Relaxed point defects in AlGa3As4 (P-43m)

Each is one defect in a periodic cell, named by the atoms that it adds and removes. Nearby atoms may have rearranged, and its site needn't be the most stable one. Unless it was free, the lattice is the bulk crystal's, which may come from another functional.

One As vacancy (Al6As23Ga18, charge +3), relaxed in r2SCAN:
47
Lattice="-5.6702 -5.6702 5.6702 -5.6702 5.6702 5.6702 -5.6702 0 -11.3404" pbc="T T T"
As -7.118 -1.442 -9.882
As -7.117 1.383 -7.066
Ga -8.203 -2.53 -5.974
Al -11.343 0.025 -5.665
Al -5.633 0.033 -5.648
Ga -8.536 2.82 -5.636
As -9.922 1.399 -4.252
As -7.051 -1.4 -4.218
Ga -11.303 2.823 -2.867
Ga -8.498 0.028 -2.843
Ga -2.843 -0.024 -2.846
Ga -5.636 2.809 -2.815
Ga -11.644 -2.53 -2.544
As -7.062 -4.213 -1.402
As -15.557 -1.438 -1.439
As -9.874 -1.401 -1.397
As -4.252 -1.416 -1.418
As -12.724 1.384 -1.444
As -7.081 1.414 -1.427
As -9.95 4.227 -1.391
Ga -8.506 -2.853 0.041
Al -11.296 0.034 0.032
Al -5.685 -0.019 -0.016
Ga -8.47 2.809 0.022
As -9.904 -4.255 1.431
As -12.714 -1.45 1.377
As -7.085 -1.421 1.413
As -9.882 1.409 1.438
As -4.287 1.414 1.399
As -7.082 4.262 1.414
Ga -5.668 -2.848 2.789
Ga -8.484 -0.023 2.849
Ga -2.874 0.036 2.796
Ga -11.28 2.816 2.824
Ga -5.696 2.816 2.814
Ga -13.875 -0.295 3.118
As -7.112 -4.205 4.23
As -4.3 -1.4 4.226
As -9.922 -1.414 4.253
As -7.084 1.413 4.254
Al -5.973 5.381 5.374
Ga -8.521 2.814 5.643
Ga -8.56 -2.852 5.675
Al -11.326 -0.013 5.676
As -7.128 -1.395 7.047
As -9.931 1.425 7.071
Ga -8.544 0.038 8.48

One As vacancy (Al6As23Ga18, charge -3), loosely relaxed in r2SCAN:
47
Lattice="-5.6702 -5.6702 5.6702 -5.6702 5.6702 5.6702 -5.6702 0 -11.3404" pbc="T T T"
As -6.907 -1.247 -9.933
Ga -8.471 -0.023 -8.49
As -7.088 1.412 -7.07
Ga -8.842 -3.175 -5.668
Al -5.725 -0.085 -5.659
Ga -8.487 2.842 -5.692
Al -10.632 -4.981 -4.969
As -7.219 -1.56 -4.33
As -9.92 1.425 -4.258
As -4.242 1.36 -4.243
Ga -11.337 -3.186 -3.186
Ga -5.733 -2.854 -2.852
Ga -8.531 -0.076 -2.868
Ga -5.666 2.808 -2.866
Ga -14.174 -0.027 -2.824
Ga -11.351 2.844 -2.822
Ga -2.741 0.045 -2.745
As -10.005 -1.566 -1.571
As -4.256 -1.413 -1.417
As -12.755 1.417 -1.446
As -7.099 1.383 -1.427
As -9.902 4.229 -1.394
As -15.597 -1.238 -1.229
Ga -8.547 -2.875 -0.087
Al -11.36 -0.09 -0.094
Al -5.657 0.026 0.029
Ga -8.51 2.822 0.018
As -12.741 -1.444 1.422
As -7.129 -1.43 1.373
As -9.957 1.374 1.38
As -7.057 4.267 1.438
As -4.229 1.468 1.454
Ga -14.485 0.02 2.516
Ga -5.717 -2.824 2.845
Ga -8.517 0.013 2.819
Ga -5.605 2.944 2.936
As -12.867 1.333 4.133
As -9.936 -1.418 4.237
As -4.263 -1.406 4.22
As -7.084 1.456 4.251
As -6.921 -4.274 4.416
Ga -8.469 -2.82 5.632
Al -11.364 0.042 5.626
Al -5.673 0.001 5.658
Ga -8.419 2.937 5.725
As -7.104 -1.404 7.078
As -9.917 1.452 7.078

One As vacancy (Al6As23Ga18, charge +1), relaxed in r2SCAN:
47
Lattice="-5.6702 -5.6702 5.6702 -5.6702 5.6702 5.6702 -5.6702 0 -11.3404" pbc="T T T"
As -7.08 1.347 -7.056
As -9.909 4.247 -7.047
Ga -8.233 -2.598 -5.918
Al -11.328 0.023 -5.661
Ga -8.477 2.825 -5.667
Al -5.582 -0.014 -5.644
As -9.92 1.421 -4.252
As -7.047 -1.405 -4.214
As -12.722 4.245 -4.238
Ga -8.506 0.028 -2.846
Ga -2.767 -0.019 -2.761
Ga -11.34 2.828 -2.816
Ga -5.687 2.842 -2.83
Ga -11.595 -2.59 -2.57
As -9.918 4.267 -1.464
As -9.869 -1.413 -1.389
As -4.251 -1.434 -1.406
As -12.758 1.348 -1.447
As -7.076 1.403 -1.408
Ga -8.463 -2.913 -0.014
Al -11.339 -0.017 0.037
Al -5.663 -0.023 0.018
Ga -8.49 2.858 -0.027
Al -16.713 0.014 0.298
As -7.079 -1.464 1.415
As -12.788 -1.407 1.417
As -9.908 1.429 1.402
As -4.256 1.423 1.432
As -7.076 4.261 1.414
As -9.878 -4.256 1.472
Ga -14.565 0.074 2.432
Ga -5.696 -2.903 2.845
Ga -8.509 -0.028 2.808
Ga -2.827 -0.016 2.798
Ga -11.34 2.777 2.871
Ga -5.681 2.849 2.854
As -12.915 1.33 4.081
As -9.917 -1.431 4.247
As -4.29 -1.423 4.235
As -7.087 1.396 4.239
As -6.942 -4.321 4.409
Ga -8.501 -2.88 5.648
Al -11.409 -0.003 5.581
Ga -8.481 2.831 5.657
As -9.965 1.414 7.031
As -7.114 -1.402 7.057
Ga -8.59 -0.009 8.476

One As vacancy (Al6As23Ga18, charge -1), relaxed in r2SCAN:
47
Lattice="-5.6702 -5.6702 5.6702 -5.6702 5.6702 5.6702 -5.6702 0 -11.3404" pbc="T T T"
As -7.124 -1.387 -9.85
Ga -8.581 -0.128 -8.326
As -7.165 1.412 -7.074
As -9.909 -1.649 -6.84
Al -5.656 0.001 -5.754
Ga -8.54 2.882 -5.668
Al -11.36 -0.063 -5.615
Al -11.41 -5.297 -5.259
Ga -8.39 -3.266 -5.299
As -7.017 -1.447 -4.287
As -9.923 1.411 -4.254
Ga -11.456 -3.31 -3.267
Ga -8.497 -0.072 -2.879
Ga -14.194 -0.003 -2.755
Ga -2.821 0.019 -2.82
Ga -11.299 2.887 -2.832
As -9.95 -1.662 -1.67
As -9.828 4.469 -1.642
As -7.091 1.403 -1.452
As -4.224 -1.39 -1.39
As -12.672 1.399 -1.425
As -15.689 -1.208 -1.189
Al -11.237 -0.137 -0.176
Ga -8.492 -2.848 -0.074
Ga -8.497 2.933 -0.119
Al -5.673 0.038 0.041
As -12.692 -1.406 1.335
As -9.899 1.418 1.295
As -9.911 -4.256 1.388
As -7.088 -1.428 1.414
As -7.08 4.274 1.418
As -4.277 1.419 1.542
Ga -14.075 0.393 2.369
Ga -11.345 -2.834 2.799
Ga -8.499 0.036 2.796
Ga -11.261 2.858 2.821
Ga -5.688 -2.842 2.901
Ga -5.675 2.932 2.951
As -9.954 -1.392 4.229
As -12.709 1.437 4.19
As -7.126 -4.228 4.317
As -7.078 1.408 4.29
Ga -8.58 -2.808 5.691
Al -11.344 0.025 5.658
Ga -8.491 2.849 5.707
As -7.161 -1.437 7.127
As -9.929 1.428 7.118

One As vacancy (Al6As23Ga18, charge -2, atomic moments summing to 0.5 μB), loosely relaxed in r2SCAN:
47
Lattice="-5.6702 -5.6702 5.6702 -5.6702 5.6702 5.6702 -5.6702 0 -11.3404" pbc="T T T"
As -6.998 -1.285 -9.911
Ga -8.536 -0.081 -8.406
As -7.146 1.41 -7.054
As -9.911 -1.545 -6.967
Al -5.721 -0.062 -5.693
Ga -8.523 2.874 -5.659
Al -11.344 -0.04 -5.649
Ga -8.686 -3.38 -5.438
Al -11.126 -5.13 -5.267
As -7.154 -1.557 -4.32
As -4.264 1.393 -4.264
As -9.922 1.413 -4.246
Ga -11.373 -3.322 -3.209
Ga -8.51 -0.096 -2.875
Ga -5.66 -2.821 -2.849
Ga -14.141 -0.016 -2.801
Ga -2.804 0.028 -2.801
Ga -11.316 2.882 -2.831
As -9.974 -1.633 -1.614
As -9.864 4.376 -1.522
As -4.234 -1.401 -1.403
As -12.692 1.407 -1.435
As -7.099 1.393 -1.45
As -15.633 -1.216 -1.23
Ga -8.511 -2.851 -0.061
Al -11.29 -0.119 -0.133
Ga -8.504 2.885 -0.062
Al -5.666 0.038 0.024
As -9.924 1.406 1.338
As -12.742 -1.389 1.392
As -7.1 -1.417 1.398
As -7.069 4.273 1.428
As -4.254 1.441 1.495
Ga -14.254 0.327 2.504
Ga -11.357 -2.827 2.802
Ga -8.505 0.032 2.807
Ga -5.68 -2.814 2.86
Ga -5.644 2.936 2.938
As -9.939 -1.402 4.238
As -12.738 1.413 4.218
As -7.05 -4.234 4.317
As -7.075 1.43 4.273
Ga -8.525 -2.814 5.663
Al -11.325 0.033 5.667
Ga -8.437 2.902 5.715
As -7.104 -1.454 7.104
As -9.892 1.446 7.104

One Ga vacancy (Al6As24Ga17, charge -3), relaxed in r2SCAN:
47
Lattice="-5.6702 -5.6702 5.6702 -5.6702 5.6702 5.6702 -5.6702 0 -11.3404" pbc="T T T"
As -7.074 -1.403 -9.928
Ga -8.431 0.036 -8.413
As -6.92 1.537 -7.233
As -9.915 -1.412 -7.067
Al -5.76 0.032 -5.71
Ga -8.429 2.734 -5.735
Ga -8.579 -2.935 -5.611
As -7.122 -1.419 -4.254
As -9.916 1.41 -4.262
As -4.263 1.415 -4.272
As -10.089 -4.128 -4.108
As -12.611 -1.544 -4.13
Ga -14.096 -0.057 -2.909
Ga -5.704 -2.828 -2.841
Ga -8.582 -0.055 -2.765
Ga -2.836 0.023 -2.837
Ga -11.339 2.82 -2.836
As -10.066 -1.541 -1.541
As -7.126 -4.251 -1.427
As -15.556 -1.417 -1.415
As -4.26 -1.409 -1.417
As -12.762 1.408 -1.409
As -7.088 1.418 -1.416
As -9.935 4.268 -1.413
Ga -8.576 -2.753 -0.057
Al -11.282 -0.05 -0.057
Al -16.92 0.034 0.041
Al -5.658 0.029 0.02
Ga -8.514 2.849 -0.009
As -12.765 -1.412 1.394
As -7.087 -1.409 1.414
As -9.934 1.425 1.413
As -4.212 1.421 1.425
As -7.078 4.26 1.418
Ga -14.25 0.037 2.739
Ga -11.351 -2.822 2.816
Ga -8.505 0.019 2.835
Ga -5.634 2.842 2.841
Ga -5.66 -2.823 2.853
As -7.077 -4.258 4.27
As -9.923 -1.409 4.257
As -7.073 1.425 4.256
Ga -8.432 -2.754 5.723
Al -5.727 -0.05 5.727
Al -11.351 0.029 5.652
Ga -8.495 2.848 5.677
As -9.92 1.419 7.087

One Ga vacancy (Al6As24Ga17, charge -2, atomic moments summing to 0.5 μB), relaxed in r2SCAN:
47
Lattice="-5.6702 -5.6702 5.6702 -5.6702 5.6702 5.6702 -5.6702 0 -11.3404" pbc="T T T"
As -7.079 -1.391 -9.92
Ga -8.443 0.019 -8.393
As -6.942 1.526 -7.233
As -9.931 -1.431 -7.06
Al -5.774 0.026 -5.731
Ga -8.433 2.719 -5.742
Ga -8.585 -2.947 -5.608
Al -11.37 -0.022 -5.636
As -7.113 -1.437 -4.272
As -9.924 1.429 -4.27
As -4.273 1.388 -4.283
As -10.058 -4.134 -4.091
As -12.651 -1.442 -4.142
Ga -14.141 -0.02 -2.866
Ga -5.709 -2.831 -2.833
Ga -8.527 -0.011 -2.846
Ga -2.833 0.018 -2.833
Ga -11.341 2.834 -2.836
As -9.983 -1.419 -1.492
As -15.561 -1.422 -1.406
As -4.255 -1.418 -1.417
As -12.774 1.431 -1.416
As -7.077 1.424 -1.426
As -9.93 4.278 -1.422
Ga -8.563 -2.831 -0.063
Al -11.351 -0.016 -0.032
Al -5.662 0.017 0.011
Ga -8.52 2.844 -0.02
Al -16.91 0.035 0.065
As -12.762 -1.443 1.391
As -7.109 -1.418 1.396
As -9.937 1.422 1.414
As -4.214 1.394 1.434
As -7.085 4.255 1.413
Ga -14.235 0.016 2.722
Ga -11.322 -2.823 2.814
Ga -8.506 0.014 2.835
Ga -5.628 2.848 2.829
Ga -5.686 -2.825 2.857
As -12.787 1.385 4.231
As -7.071 1.432 4.242
As -7.072 -4.271 4.29
As -9.901 -1.421 4.273
Al -11.342 0.014 5.659
Ga -8.489 2.842 5.685
Ga -8.427 -2.798 5.751
As -9.938 1.43 7.094

One Al vacancy (Al5As24Ga18, charge -3), relaxed in r2SCAN:
47
Lattice="-5.6702 -5.6702 5.6702 -5.6702 5.6702 5.6702 -5.6702 0 -11.3404" pbc="T T T"
Ga -8.435 -0.102 -8.569
As -9.916 -1.426 -7.089
As -7.092 1.416 -7.112
Ga -8.572 2.869 -5.766
Al -11.338 -0.012 -5.67
Al -5.678 0.009 -5.69
Ga -8.576 -2.897 -5.604
As -10.064 -4.397 -4.391
As -12.593 4.387 -4.412
As -7.088 -1.417 -4.257
As -9.93 1.428 -4.252
Ga -11.275 -2.896 -2.907
Ga -11.434 2.876 -2.889
Ga -5.66 -2.81 -2.816
Ga -8.511 0.011 -2.845
Ga -2.766 0.072 -2.782
As -7.085 -4.251 -1.418
As -9.932 -1.411 -1.424
As -4.221 -1.413 -1.404
As -12.782 1.414 -1.421
As -7.076 1.422 -1.418
As -9.93 4.254 -1.437
Ga -8.504 -2.816 -0.002
Al -11.364 0.008 -0.01
Al -5.641 0.01 0.011
Ga -8.504 2.858 -0.005
As -9.919 -4.253 1.416
As -12.786 -1.415 1.401
As -7.07 -1.414 1.421
As -9.927 1.423 1.413
As -4.22 1.416 1.421
As -7.077 4.249 1.43
Ga -11.344 -2.809 2.812
Ga -8.493 0.009 2.838
Ga -14.236 0.076 2.774
Ga -5.721 -2.899 2.898
Ga -5.576 2.872 2.884
As -7.077 1.424 4.25
As -9.915 -1.418 4.254
As -6.935 -4.4 4.383
As -4.413 4.387 4.404
Ga -8.424 -2.902 5.596
Al -11.33 0.005 5.685
Ga -8.435 2.87 5.756
As -7.089 -1.429 7.087
As -9.91 1.413 7.1
Ga -8.568 -0.1 8.563

One Al vacancy (Al5As24Ga18, charge -2, atomic moments summing to 0.5 μB), loosely relaxed in r2SCAN:
47
Lattice="-5.6702 -5.6702 5.6702 -5.6702 5.6702 5.6702 -5.6702 0 -11.3404" pbc="T T T"
As -7.098 1.382 -7.109
As -10.055 4.386 -6.919
Ga -8.56 2.854 -5.78
Ga -8.53 -2.854 -5.7
Al -5.652 0.005 -5.687
As -12.602 4.375 -4.398
As -9.979 -4.272 -4.326
As -7.084 -1.421 -4.268
As -9.925 1.437 -4.264
As -4.229 1.407 -4.239
Ga -11.367 -2.865 -2.872
Ga -8.516 0.008 -2.859
Ga -11.444 2.86 -2.9
Ga -5.657 -2.817 -2.822
Ga -2.747 0.054 -2.745
As -9.932 -1.42 -1.43
As -4.213 -1.429 -1.399
As -12.781 1.388 -1.44
As -7.082 1.417 -1.422
As -9.944 4.222 -1.441
Ga -8.504 -2.824 -0.003
Al -11.367 0 -0.006
Al -5.635 0.012 -0.002
Ga -8.496 2.855 0.004
As -12.779 -1.447 1.388
As -7.074 -1.403 1.405
As -9.923 1.415 1.411
As -4.216 1.418 1.418
As -7.073 4.246 1.455
Ga -11.336 -2.822 2.819
Ga -2.771 -0.113 2.759
Ga -14.227 -0.016 2.779
Ga -8.488 0.009 2.846
Ga -5.718 -2.878 2.877
Ga -5.565 2.878 2.899
As -4.262 -1.412 4.229
As -12.778 1.41 4.23
As -9.934 -1.403 4.256
As -7.076 1.442 4.257
As -6.939 -4.319 4.399
Ga -8.458 -2.869 5.611
Al -11.352 0.005 5.688
Al -5.668 -0.004 5.667
Ga -8.442 2.86 5.776
As -7.106 -1.412 7.073
As -9.929 1.404 7.112
Ga -8.58 -0.116 8.56

One interstitial As atom (Al6As25Ga18, charge +1), relaxed in r2SCAN:
49
Lattice="-5.6702 -5.6702 5.6702 -5.6702 5.6702 5.6702 -5.6702 0 -11.3404" pbc="T T T"
As -6.969 1.265 -7.212
Ga -8.506 -2.792 -5.673
Al -5.591 -0.058 -5.682
Ga -8.571 1.914 -5.613
As -9.141 4.1 -5.116
As -7.052 -1.415 -4.261
As -9.947 -4.126 -4.217
As -10.113 1.011 -4.042
Ga -11.25 2.911 -2.911
Ga -5.62 -2.777 -2.827
Ga -11.373 -2.7 -2.823
Ga -2.806 0.051 -2.84
Ga -8.437 -0.141 -2.711
As -12.717 1.543 -1.46
As -9.822 4.281 -1.451
As -4.218 -1.344 -1.44
As -7.079 1.451 -1.443
As -7.039 -4.102 -1.332
As -9.935 -1.426 -1.313
Al -11.251 0.191 -0.064
Al -5.664 0.035 -0.027
Ga -8.432 2.891 -0.001
Ga -8.504 -2.794 0.092
As -9.923 -4.249 1.411
As -7.076 -1.348 1.414
As -4.251 1.42 1.402
As -9.857 1.518 1.423
As -7.034 4.311 1.419
As -12.617 -1.064 1.497
Ga -2.818 -0.065 2.73
Ga -11.36 -2.816 2.782
Ga -5.667 -2.787 2.792
Ga -8.477 0.058 2.818
Ga -5.64 2.84 2.821
Ga -14.141 0.23 2.95
As -7.134 -4.126 4.22
As -4.233 -1.407 4.208
As -9.963 -1.349 4.192
As -7.057 1.45 4.254
Al -5.708 -5.483 5.636
Ga -8.608 -2.801 5.623
Al -5.758 -0.119 5.611
Ga -8.481 2.9 5.602
Al -11.318 0.063 5.658
As -9.906 1.525 7.01
As -7.021 4.277 6.985
As -7.188 -1.429 7.056
Ga -8.405 0.203 8.375
As -10.006 -1.06 9.686

One interstitial As atom (Al6As25Ga18, charge +3), loosely relaxed in r2SCAN:
49
Lattice="-5.6702 -5.6702 5.6702 -5.6702 5.6702 5.6702 -5.6702 0 -11.3404" pbc="T T T"
Ga -8.574 -0.197 -8.406
As -7.044 1.401 -7.091
As -9.946 -1.53 -7.003
Ga -8.401 -2.846 -5.658
Al -11.269 0.008 -5.677
Al -5.556 -0.045 -5.69
Ga -8.48 2.849 -5.663
As -7.017 -1.405 -4.264
As -9.859 1.396 -4.251
As -9.84 -4.266 -4.229
As -12.749 -4.08 -4.151
As -12.719 -1.418 -4.234
As -12.707 4.22 -4.249
Ga -2.829 -0.061 -2.857
Ga -14.169 0.017 -2.793
Ga -8.379 0.04 -2.845
Ga -11.256 2.817 -2.822
Ga -11.056 -2.697 -2.661
As -15.533 -1.451 -1.435
As -4.203 -1.453 -1.428
As -12.696 1.403 -1.433
As -6.987 1.44 -1.407
As -9.847 4.207 -1.417
As -9.736 -1.289 -1.3
Ga -8.405 -2.849 0.032
Al -16.917 -0.063 -0.049
Al -11.291 0.044 0.033
Al -5.602 -0.043 -0.047
Ga -8.429 2.822 0
As -9.861 -4.253 1.401
As -12.711 -1.414 1.386
As -7.007 -1.402 1.432
As -9.858 1.448 1.411
As -4.2 1.411 1.42
As -7.023 4.253 1.407
Ga -5.622 -2.858 2.807
Ga -11.303 -2.849 2.784
Ga -8.431 0.042 2.793
Ga -11.282 2.829 2.821
Ga -5.641 2.849 2.846
Ga -14.102 -0.061 2.886
As -9.967 -1.307 4.132
As -7.054 -4.277 4.223
As -12.716 1.435 4.229
As -7.026 1.403 4.261
Ga -8.613 -2.725 5.46
Ga -8.47 2.817 5.643
Al -11.322 0.034 5.666
As -9.863 1.401 7.079

One interstitial As atom (Al6As25Ga18, charge -1), loosely relaxed in r2SCAN:
49
Lattice="-5.6702 -5.6702 5.6702 -5.6702 5.6702 5.6702 -5.6702 0 -11.3404" pbc="T T T"
As -7.118 1.379 -7.211
Ga -8.509 -2.79 -5.696
Al -5.692 0.089 -5.65
Ga -8.521 2.787 -5.739
As -7.096 -1.359 -4.273
As -9.924 1.472 -4.267
As -10.038 -4.031 -4.201
As -4.151 1.343 -4.178
Ga -8.516 0.028 -2.871
Ga -11.347 2.941 -2.91
Ga -5.707 -2.774 -2.836
Ga -11.437 -2.665 -2.801
Ga -2.733 -0.053 -2.806
Ga -5.563 2.689 -2.604
As -12.719 1.536 -1.502
As -4.257 -1.389 -1.42
As -9.946 -1.29 -1.422
As -9.976 4.305 -1.381
As -7.093 -4.12 -1.314
As -7.144 1.383 -1.343
Al -11.465 0.035 0.04
Al -5.69 -0.008 0.024
Al -16.902 0.056 -0.004
Ga -8.585 2.84 0.01
Ga -8.584 -2.743 0.058
As -11.987 -2.296 0.967
As -13.691 -0.49 0.962
As -10.006 1.43 1.445
As -4.24 1.412 1.374
As -7.083 4.215 1.379
As -7.119 -1.373 1.458
Ga -2.803 -0.034 2.722
Ga -5.69 -2.783 2.843
Ga -8.542 0.039 2.839
Ga -5.653 2.839 2.762
Ga -14.335 0.269 3.065
As -4.242 -1.361 4.214
As -7.083 1.448 4.203
As -7.043 -4.236 4.262
As -9.91 -1.372 4.314
Al -5.657 0.058 5.637
Ga -8.502 2.843 5.618
Ga -8.475 -2.812 5.679
Al -11.363 0.041 5.697
As -7.059 4.286 6.96
As -7.125 -1.304 7.057
As -9.948 1.487 7.077
Ga -8.52 0.097 8.487
As -9.932 -1.412 9.828

One interstitial As atom (Al6As25Ga18, charge -3), loosely relaxed in r2SCAN:
49
Lattice="-5.6702 -5.6702 5.6702 -5.6702 5.6702 5.6702 -5.6702 0 -11.3404" pbc="T T T"
As -7.096 1.402 -7.081
As -9.844 -1.531 -7.009
Ga -8.528 2.827 -5.663
Ga -8.218 -2.95 -5.56
Al -11.28 -0.086 -5.62
Al -5.788 -0.044 -5.558
As -9.922 -4.294 -4.315
As -4.284 1.409 -4.258
As -10.029 1.494 -4.232
As -7.4 -1.027 -4.019
Ga -11.308 -2.903 -2.875
Ga -2.906 0.005 -2.812
Ga -11.482 2.829 -2.828
Ga -6.014 -2.584 -2.688
Ga -8.682 0.296 -2.582
As -12.882 1.202 -1.695
As -7.194 -4.267 -1.376
As -10.016 -1.44 -1.403
As -4.328 -1.402 -1.377
As -7.009 1.594 -1.364
As -10.025 4.257 -1.38
Ga -8.544 -2.824 0.046
Al -11.462 0.001 -0.044
Ga -8.501 2.913 0.043
Al -5.774 0.024 0.056
As -11.441 2.236 0.816
As -9.185 0.795 0.955
As -12.804 -1.408 1.422
As -1.483 -1.388 1.405
As -7.017 -1.524 1.5
As -4.303 1.391 1.456
As -7.123 4.279 1.481
Ga -11.336 -2.814 2.776
Ga -14.275 -0.027 2.843
Ga -5.584 -2.93 2.884
Ga -2.888 -0.022 2.89
Ga -5.722 2.798 2.855
Ga -8.406 -0.064 2.981
As -7.108 -4.298 4.243
As -4.28 4.229 4.218
As -9.947 -1.444 4.274
As -7.053 1.39 4.352
Ga -8.549 -2.934 5.645
Al -11.424 -0.018 5.64
Ga -8.554 2.821 5.674
Al -5.686 5.644 5.659
As -7.088 -1.557 7.012
As -9.974 1.351 7.013
Ga -8.579 -0.142 8.301

One interstitial As atom (Al6As25Ga18, charge +2, atomic moments summing to 0.6 μB), relaxed in r2SCAN:
49
Lattice="-5.6702 -5.6702 5.6702 -5.6702 5.6702 5.6702 -5.6702 0 -11.3404" pbc="T T T"
As -6.915 1.256 -7.265
Ga -8.498 -2.768 -5.683
Al -5.574 -0.049 -5.67
Ga -8.467 1.992 -5.701
As -9.276 4.116 -4.968
As -7.045 -1.405 -4.266
As -9.916 -4.151 -4.248
As -10.057 1.142 -4.093
Ga -11.326 -2.704 -2.861
Ga -5.616 -2.775 -2.831
Ga -2.814 0.046 -2.847
Ga -5.657 2.816 -2.846
Ga -11.322 2.928 -2.849
Ga -8.411 -0.093 -2.743
As -9.925 -1.399 -1.365
As -4.218 -1.35 -1.434
As -7.069 1.447 -1.421
As -12.737 1.516 -1.437
As -9.829 4.271 -1.443
As -7.028 -4.107 -1.343
Al -11.276 0.149 -0.062
Al -5.645 0.039 -0.018
Ga -8.447 2.873 0.005
Ga -8.492 -2.773 0.059
As -9.908 -4.231 1.396
As -7.07 -1.34 1.407
As -9.883 1.492 1.416
As -4.243 1.455 1.403
As -7.051 4.308 1.416
As -12.638 -1.17 1.488
Ga -2.847 -0.048 2.726
Ga -5.668 -2.778 2.788
Ga -8.494 0.044 2.806
Ga -5.693 2.819 2.813
Ga -14.126 0.208 2.957
As -7.138 -4.123 4.2
As -9.956 -1.35 4.199
As -4.237 -1.397 4.21
As -7.09 1.442 4.247
Al -5.753 -5.478 5.633
Ga -8.573 -2.777 5.628
Al -5.737 -0.067 5.593
Ga -8.503 2.875 5.619
Al -11.324 0.05 5.662
As -9.918 1.492 7.043
As -7.054 4.275 6.996
As -7.141 -1.401 7.064
Ga -8.417 0.162 8.414
As -10.001 -1.146 9.744

One interstitial Ga atom (Al6As24Ga19, charge +3), relaxed in r2SCAN:
49
Lattice="-5.6702 -5.6702 5.6702 -5.6702 5.6702 5.6702 -5.6702 0 -11.3404" pbc="T T T"
As -7.064 1.385 -7.098
Ga -8.486 -2.688 -5.658
Al -11.327 0.016 -5.676
Ga -8.488 2.73 -5.66
Al -5.65 0.019 -5.641
As -9.939 -4.218 -4.218
As -7.037 -1.394 -4.217
As -9.92 1.39 -4.222
Ga -11.24 2.945 -2.916
Ga -8.463 0.009 -2.823
Ga -2.838 0.003 -2.814
Ga -11.42 -2.719 -2.723
Ga -5.543 2.749 -2.718
As -7.042 -4.213 -1.389
As -9.859 -1.416 -1.41
As -4.246 -1.4 -1.407
As -12.716 1.436 -1.423
As -7.082 1.423 -1.397
As -9.914 4.248 -1.367
Ga -8.467 -2.826 0.031
Ga -14.176 0.026 0.024
Al -11.199 0.022 0.015
Al -5.655 0.002 0.009
Al -0.112 0.024 0.009
Ga -8.472 2.839 0.021
As -9.893 -4.243 1.413
As -12.713 -1.418 1.433
As -7.066 -1.4 1.424
As -1.452 -1.418 1.433
As -4.233 1.43 1.415
As -7.088 4.294 1.421
As -9.874 1.446 1.451
Ga -5.779 2.745 2.739
Ga -5.678 -2.819 2.837
Ga -8.472 -0.001 2.835
Ga -2.854 0.012 2.837
Ga -11.302 2.845 2.851
Ga -14.147 0.019 2.976
As -7.103 -4.222 4.239
As -4.267 -1.395 4.24
As -9.894 -1.376 4.269
As -7.089 1.424 4.284
As -4.259 4.254 4.255
Ga -8.509 -2.828 5.666
Al -11.324 0.008 5.681
Ga -8.518 2.848 5.657
As -7.067 -1.421 7.058
As -9.938 1.458 7.081
Ga -8.501 0.019 8.384

One interstitial Ga atom (Al6As24Ga19, charge +1), relaxed in r2SCAN:
49
Lattice="-5.6702 -5.6702 5.6702 -5.6702 5.6702 5.6702 -5.6702 0 -11.3404" pbc="T T T"
As -7.1 1.393 -7.112
Ga -8.625 -2.745 -5.835
Al -5.694 0 -5.676
Ga -8.532 2.793 -5.706
As -9.961 -4.273 -4.275
As -7.115 -1.407 -4.259
As -9.941 1.391 -4.275
As -4.253 1.389 -4.274
Ga -11.375 -2.851 -2.857
Ga -2.808 0.014 -2.854
Ga -11.372 2.795 -2.884
Ga -8.54 0.002 -2.835
Ga -5.665 2.785 -2.844
Ga -5.55 -2.756 -2.744
As -9.921 -1.471 -1.46
As -12.786 1.385 -1.491
As -4.187 -1.342 -1.359
As -7.1 1.395 -1.431
As -10.019 4.13 -1.344
Al -11.311 -0.065 -0.061
Ga -8.525 -2.856 -0.015
Al -5.684 0.018 0.009
Ga -8.482 2.797 0.018
As -12.775 -1.494 1.406
As -7.099 -1.433 1.378
Ga -12.83 1.438 1.448
As -9.887 1.382 1.425
As -4.26 1.438 1.391
As -7.09 4.251 1.403
Ga -5.688 -2.848 2.779
Ga -8.491 -0.052 2.844
Ga -2.84 0.02 2.777
Ga -5.683 2.826 2.814
Ga -14.309 -0.172 2.931
As -4.341 -1.336 4.145
As -7.071 -4.245 4.23
As -9.931 -1.448 4.229
As -7.109 1.421 4.227
As -4.267 4.224 4.229
As -12.776 1.385 4.26
Ga -8.51 -2.847 5.636
Al -5.681 5.64 5.622
Al -11.326 -0.034 5.652
Al -5.715 0.014 5.652
Ga -8.491 2.829 5.669
As -7.099 -1.434 7.054
As -9.929 1.41 7.053
As -7.088 4.255 7.07
Ga -8.545 -0.047 8.46

One interstitial Al atom (Al7As24Ga18, charge +3), relaxed in r2SCAN:
49
Lattice="-5.6702 -5.6702 5.6702 -5.6702 5.6702 5.6702 -5.6702 0 -11.3404" pbc="T T T"
As -7.064 1.389 -7.097
Ga -8.485 -2.692 -5.66
Al -11.329 0.018 -5.675
Ga -8.489 2.733 -5.66
Al -5.65 0.021 -5.641
As -9.927 -4.231 -4.233
As -7.041 -1.393 -4.221
As -9.918 1.393 -4.223
Ga -11.244 2.938 -2.908
Ga -8.463 0.011 -2.823
Ga -2.837 0.003 -2.816
Ga -11.411 -2.732 -2.736
Ga -5.546 2.755 -2.725
As -7.047 -4.216 -1.39
As -15.599 -1.408 -1.408
As -9.861 -1.419 -1.414
As -4.248 -1.398 -1.408
As -12.726 1.43 -1.415
As -7.081 1.428 -1.399
As -9.913 4.251 -1.367
Ga -8.467 -2.824 0.031
Al -14.167 0.015 0.019
Al -11.196 0.022 0.013
Al -5.657 0.005 0.009
Al -0.116 0.021 0.01
Ga -8.471 2.84 0.024
As -9.892 -4.242 1.413
As -12.718 -1.409 1.427
As -7.065 -1.4 1.426
As -1.451 -1.421 1.438
As -4.234 1.431 1.416
As -7.084 4.291 1.424
As -9.878 1.448 1.452
Ga -5.675 -2.819 2.839
Ga -8.472 0.002 2.835
Ga -2.853 0.014 2.838
Ga -5.77 2.75 2.751
Ga -11.307 2.847 2.852
Ga -14.148 0.017 2.971
As -7.102 -4.22 4.24
As -4.265 -1.394 4.243
As -9.896 -1.376 4.267
As -7.091 1.425 4.285
Ga -8.511 -2.827 5.666
Al -11.326 0.007 5.681
Ga -8.519 2.849 5.658
As -7.067 -1.42 7.062
As -9.937 1.456 7.082
Ga -8.505 0.018 8.387
